Relaxed surfaces of Ca2Al2O5 (Ima2)

Miller indices refer to the conventional cell with roughly a = 14.5 Å, b = 5.5 Å, c = 5.3 Å. A slab's termination, or an adsorbate's site, needn't be the most stable one. Unless it was free, the lattice is the bulk crystal's, which may come from another functional.

A (010) slab with NH3 added as an adsorbate (Al12Ca12H3NO30), relaxed in r2SCAN with the first 33 atoms held:
58
Lattice="5.228 0 0 0 14.3727 0 0 0 23.1011" pbc="T T F"
O 1.444 0.012 6.539
O 1.444 7.174 6.539
O 1.97 10.78 6.81
Al 0.332 10.78 7.225
O 4.954 2.056 7.3
O 4.954 5.13 7.3
Ca 2.641 1.604 7.441
Ca 2.641 5.582 7.441
Ca 2.633 8.814 7.539
Ca 2.633 12.745 7.539
Al 0.178 0.313 7.712
Al 0.178 6.873 7.712
O 4.955 9.251 7.724
O 4.955 12.308 7.724
Al 0.131 3.593 8.028
O 1.903 3.593 8.389
O 3.893 0.162 8.86
O 3.893 7.024 8.86
O 1.264 0.343 9.09
O 1.264 6.843 9.09
O 4.552 3.593 9.621
O 2.506 9.22 9.871
O 2.506 12.339 9.871
Al 2.79 3.593 9.98
Ca 5.185 8.762 9.993
Ca 5.185 12.797 9.993
Al 2.575 0 10.301
Al 2.575 7.186 10.301
Ca 5.185 1.576 10.608
Ca 5.185 5.611 10.608
Al 2.79 10.78 10.621
O 2.506 2.034 10.73
O 2.506 5.152 10.73
O 4.549 10.781 11
O 1.28 7.492 11.533
O 1.27 13.984 11.511
O 3.9 7.373 11.645
O 3.902 14.248 11.808
O 1.907 10.81 12.215
Al 0.14 10.723 12.588
O 4.886 2.473 12.737
Al 0.168 13.962 12.872
Ca 2.576 1.785 13.016
O 5.051 5.457 13.009
Ca 2.646 5.631 12.996
Al 0.231 7.371 12.951
Ca 2.689 8.79 13.073
Ca 2.638 12.799 13.179
O 4.991 9.174 13.302
O 4.947 12.265 13.332
Al 0.244 3.837 13.639
O 1.367 0.075 14.037
O 1.948 3.723 13.956
O 1.593 7.248 14.105
H 3.401 3.784 15.056
N 4.412 3.813 15.325
H 4.615 2.999 15.897
H 4.572 4.633 15.902

A (010) slab with NH3 added as an adsorbate (Al12Ca12H3NO30), relaxed in r2SCAN with the first 33 atoms held:
58
Lattice="5.228 0 0 0 14.3727 0 0 0 23.1011" pbc="T T F"
O 1.444 0.012 6.539
O 1.444 7.174 6.539
O 1.97 10.78 6.81
Al 0.332 10.78 7.225
O 4.954 2.056 7.3
O 4.954 5.13 7.3
Ca 2.641 1.604 7.441
Ca 2.641 5.582 7.441
Ca 2.633 8.814 7.539
Ca 2.633 12.745 7.539
Al 0.178 0.313 7.712
Al 0.178 6.873 7.712
O 4.955 9.251 7.724
O 4.955 12.308 7.724
Al 0.131 3.593 8.028
O 1.903 3.593 8.389
O 3.893 0.162 8.86
O 3.893 7.024 8.86
O 1.264 0.343 9.09
O 1.264 6.843 9.09
O 4.552 3.593 9.621
O 2.506 9.22 9.871
O 2.506 12.339 9.871
Al 2.79 3.593 9.98
Ca 5.185 8.762 9.993
Ca 5.185 12.797 9.993
Al 2.575 0 10.301
Al 2.575 7.186 10.301
Ca 5.185 1.576 10.608
Ca 5.185 5.611 10.608
Al 2.79 10.78 10.621
O 2.506 2.034 10.73
O 2.506 5.152 10.73
O 4.548 10.787 10.99
O 1.278 14.063 11.523
O 1.243 7.503 11.563
O 3.905 7.33 11.708
O 3.905 14.205 11.677
O 1.91 10.784 12.198
Al 0.149 10.838 12.574
O 4.883 4.807 12.794
Al 0.233 14.156 12.936
Ca 2.694 1.553 13.049
O 5.051 1.791 12.991
Ca 2.635 5.495 12.985
Al 0.127 7.553 13
Ca 2.666 8.765 13.045
Ca 2.692 12.762 13.1
O 4.975 9.313 13.31
O 4.991 12.382 13.299
Al 0.37 3.387 13.384
O 1.995 3.516 13.816
O 1.51 7.184 14.079
O 1.571 14.32 14.09
N 4.192 7.027 14.734
H 3.169 7.047 14.917
H 4.585 6.122 14.974
H 4.669 7.681 15.347

A (010) slab with NH3 added as an adsorbate (Al12Ca12H3NO30), relaxed in r2SCAN with the first 33 atoms held:
58
Lattice="5.228 0 0 0 14.3727 0 0 0 23.1011" pbc="T T F"
O 1.444 0.012 6.539
O 1.444 7.174 6.539
O 1.97 10.78 6.81
Al 0.332 10.78 7.225
O 4.954 2.056 7.3
O 4.954 5.13 7.3
Ca 2.641 1.604 7.441
Ca 2.641 5.582 7.441
Ca 2.633 8.814 7.539
Ca 2.633 12.745 7.539
Al 0.178 0.313 7.712
Al 0.178 6.873 7.712
O 4.955 9.251 7.724
O 4.955 12.308 7.724
Al 0.131 3.593 8.028
O 1.903 3.593 8.389
O 3.893 0.162 8.86
O 3.893 7.024 8.86
O 1.264 0.343 9.09
O 1.264 6.843 9.09
O 4.552 3.593 9.621
O 2.506 9.22 9.871
O 2.506 12.339 9.871
Al 2.79 3.593 9.98
Ca 5.185 8.762 9.993
Ca 5.185 12.797 9.993
Al 2.575 0 10.301
Al 2.575 7.186 10.301
Ca 5.185 1.576 10.608
Ca 5.185 5.611 10.608
Al 2.79 10.78 10.621
O 2.506 2.034 10.73
O 2.506 5.152 10.73
O 4.549 10.783 10.992
O 1.273 7.567 11.514
O 1.277 14.064 11.528
O 3.903 14.185 11.665
O 3.903 7.313 11.809
O 1.902 10.762 12.196
Al 0.145 10.837 12.574
O 4.812 4.712 12.728
Al 0.161 7.622 12.858
Al 0.235 14.154 12.946
Ca 2.684 1.535 13.049
O 5.037 1.735 13.018
Ca 2.61 5.457 13.054
Ca 2.693 12.742 13.101
Ca 2.634 8.825 13.248
O 4.952 9.309 13.325
O 4.993 12.371 13.312
Al 0.329 3.348 13.395
O 1.955 3.483 13.818
O 1.305 7.11 14.059
O 1.583 14.292 14.099
H 1.444 8.681 15.506
N 1.914 9.592 15.537
H 1.187 10.291 15.643
H 2.487 9.627 16.372
